Relaxed surfaces of AgCd3 (P63/mmc)

Miller indices refer to the conventional cell with roughly a = 6.2 Å, c = 4.8 Å. A slab's termination, or an adsorbate's site, needn't be the most stable one. Unless it was free, the lattice is the bulk crystal's, which may come from another functional.

A (10-10) slab (6 Ag and 18 Cd atoms), relaxed in r2SCAN:
24
Lattice="4.7962 0 0 0 6.178 0 0 0 28.7305" pbc="T T F"
Cd 1.199 0 7.35
Ag 1.199 3.089 7.531
Cd 3.597 1.593 7.775
Cd 3.597 4.585 7.775
Cd 1.199 1.571 10.036
Cd 1.199 4.607 10.036
Cd 3.597 0 10.682
Ag 3.597 3.089 10.765
Cd 1.199 3.089 12.637
Ag 1.199 0 12.681
Cd 3.597 1.506 13.391
Cd 3.597 4.672 13.391
Cd 1.199 1.506 15.339
Cd 1.199 4.672 15.339
Ag 3.597 0 16.049
Cd 3.597 3.089 16.093
Cd 1.199 0 18.048
Ag 1.199 3.089 17.966
Cd 3.597 1.571 18.695
Cd 3.597 4.607 18.695
Cd 1.199 1.593 20.956
Cd 1.199 4.585 20.956
Ag 3.597 3.089 21.2
Cd 3.597 0 21.38

A (10-10) slab (6 Ag and 18 Cd atoms), relaxed in r2SCAN:
24
Lattice="4.7962 0 0 0 6.178 0 0 0 28.6358" pbc="T T F"
Cd 1.199 1.521 7.356
Cd 1.199 4.656 7.356
Cd 3.597 3.089 7.756
Ag 3.597 0 8.011
Cd 1.199 0 9.966
Ag 1.199 3.089 10.066
Cd 3.597 1.596 10.619
Cd 3.597 4.582 10.619
Cd 1.199 1.568 12.645
Cd 1.199 4.61 12.645
Cd 3.597 0 13.37
Ag 3.597 3.089 13.365
Ag 1.199 0 15.271
Cd 1.199 3.089 15.266
Cd 3.597 1.521 15.991
Cd 3.597 4.657 15.991
Cd 1.199 1.493 18.016
Cd 1.199 4.685 18.016
Ag 3.597 0 18.57
Cd 3.597 3.089 18.669
Ag 1.199 3.089 20.625
Cd 1.199 0 20.88
Cd 3.597 1.567 21.28
Cd 3.597 4.61 21.28

A (0001) slab (6 Ag and 18 Cd atoms), relaxed in r2SCAN:
24
Lattice="6.178 0 0 -3.089 5.3503 0 0 0 26.3904" pbc="T T F"
Cd 1.556 0.898 6.947
Cd 4.622 0.898 6.947
Cd 3.089 3.554 6.947
Ag 0 3.567 7.141
Cd 0 1.795 9.48
Ag 3.089 1.783 9.547
Cd -1.534 4.453 9.48
Cd 1.534 4.453 9.48
Cd 1.566 0.904 11.965
Cd 4.612 0.904 11.965
Cd 3.089 3.542 11.965
Ag 0 3.567 11.955
Cd 0 1.808 14.425
Ag 3.089 1.783 14.435
Cd -1.523 4.446 14.425
Cd 1.523 4.446 14.425
Ag 0 3.567 16.843
Cd 1.555 0.898 16.911
Cd 4.623 0.898 16.911
Cd 3.089 3.555 16.911
Ag 3.089 1.783 19.25
Cd 0 1.797 19.443
Cd -1.533 4.452 19.443
Cd 1.533 4.452 19.443

A (11-20) slab (8 Ag and 24 Cd atoms), relaxed in r2SCAN:
32
Lattice="4.7962 0 0 0 10.7005 0 0 0 26.8106" pbc="T T F"
Cd 1.199 0.803 7.404
Cd 3.597 9.898 7.404
Cd 3.597 2.027 8.458
Cd 1.199 8.674 8.458
Ag 1.199 3.366 8.985
Ag 3.597 7.335 8.985
Cd 3.597 4.509 10.007
Cd 1.199 6.192 10.007
Cd 1.199 0.814 10.474
Cd 3.597 9.887 10.474
Ag 3.597 1.85 11.893
Cd 1.199 3.529 11.862
Cd 3.597 7.171 11.862
Ag 1.199 8.851 11.893
Cd 3.597 4.461 13.332
Cd 1.199 6.239 13.332
Cd 1.199 0.889 13.479
Cd 3.597 9.812 13.479
Cd 3.597 1.821 14.948
Ag 1.199 3.5 14.918
Ag 3.597 7.2 14.918
Cd 1.199 8.88 14.948
Cd 3.597 4.537 16.336
Cd 1.199 6.164 16.336
Cd 1.199 0.841 16.804
Cd 3.597 9.859 16.804
Ag 3.597 1.985 17.826
Ag 1.199 8.716 17.826
Cd 1.199 3.323 18.352
Cd 3.597 7.377 18.352
Cd 3.597 4.548 19.407
Cd 1.199 6.153 19.407

A (30-31) slab (14 Ag and 42 Cd atoms), relaxed in r2SCAN:
56
Lattice="6.178 0 0 3.089 15.351 0 0 0 25.3245" pbc="T T F"
Cd 4.681 9.941 7.175
Cd 7.675 9.941 7.174
Cd 3.086 12.395 7.409
Ag 6.179 12.36 7.62
Cd 3.086 4.538 7.9
Cd 1.529 7.032 7.875
Cd 4.646 7.027 7.876
Ag 6.183 4.627 8.14
Cd 4.674 14.647 8.408
Cd 7.681 14.653 8.399
Cd 6.178 1.786 8.6
Ag 3.087 1.73 8.869
Cd 3.088 8.951 9.63
Ag 6.176 9.027 9.687
Cd 4.638 11.531 9.988
Cd 7.717 11.53 9.989
Cd 1.58 3.679 10.414
Cd 4.602 3.68 10.411
Cd 6.183 6.236 10.584
Ag 3.091 6.188 10.746
Cd 1.574 0.689 11.262
Cd 4.607 0.688 11.262
Cd 3.092 13.591 11.394
Ag 6.18 13.577 11.389
Cd 4.619 8.241 12.161
Cd 7.741 8.244 12.162
Ag 3.087 10.77 12.512
Cd 6.175 10.782 12.48
Ag 3.091 2.716 12.812
Cd 6.181 2.705 12.845
Cd 1.559 5.245 13.163
Cd 4.615 5.243 13.163
Cd 6.175 15.247 13.931
Ag 3.087 15.26 13.935
Cd 4.604 12.798 14.062
Cd 7.749 12.799 14.062
Ag 3.087 7.299 14.579
Cd 6.173 7.25 14.741
Cd 4.598 9.807 14.91
Cd 7.754 9.807 14.914
Cd 1.54 1.955 15.337
Cd 4.639 1.957 15.335
Ag 6.179 4.459 15.638
Cd 3.09 4.535 15.695
Ag 3.091 11.756 16.455
Cd 6.178 11.7 16.725
Cd 4.593 14.191 16.916
Cd 7.764 14.185 16.926
Ag 6.173 8.86 17.185
Cd 1.532 6.46 17.449
Cd 4.649 6.454 17.45
Cd 3.092 8.949 17.425
Ag 6.177 1.126 17.704
Cd 3.092 1.091 17.915
Cd 1.497 3.546 18.15
Cd 4.681 3.545 18.15
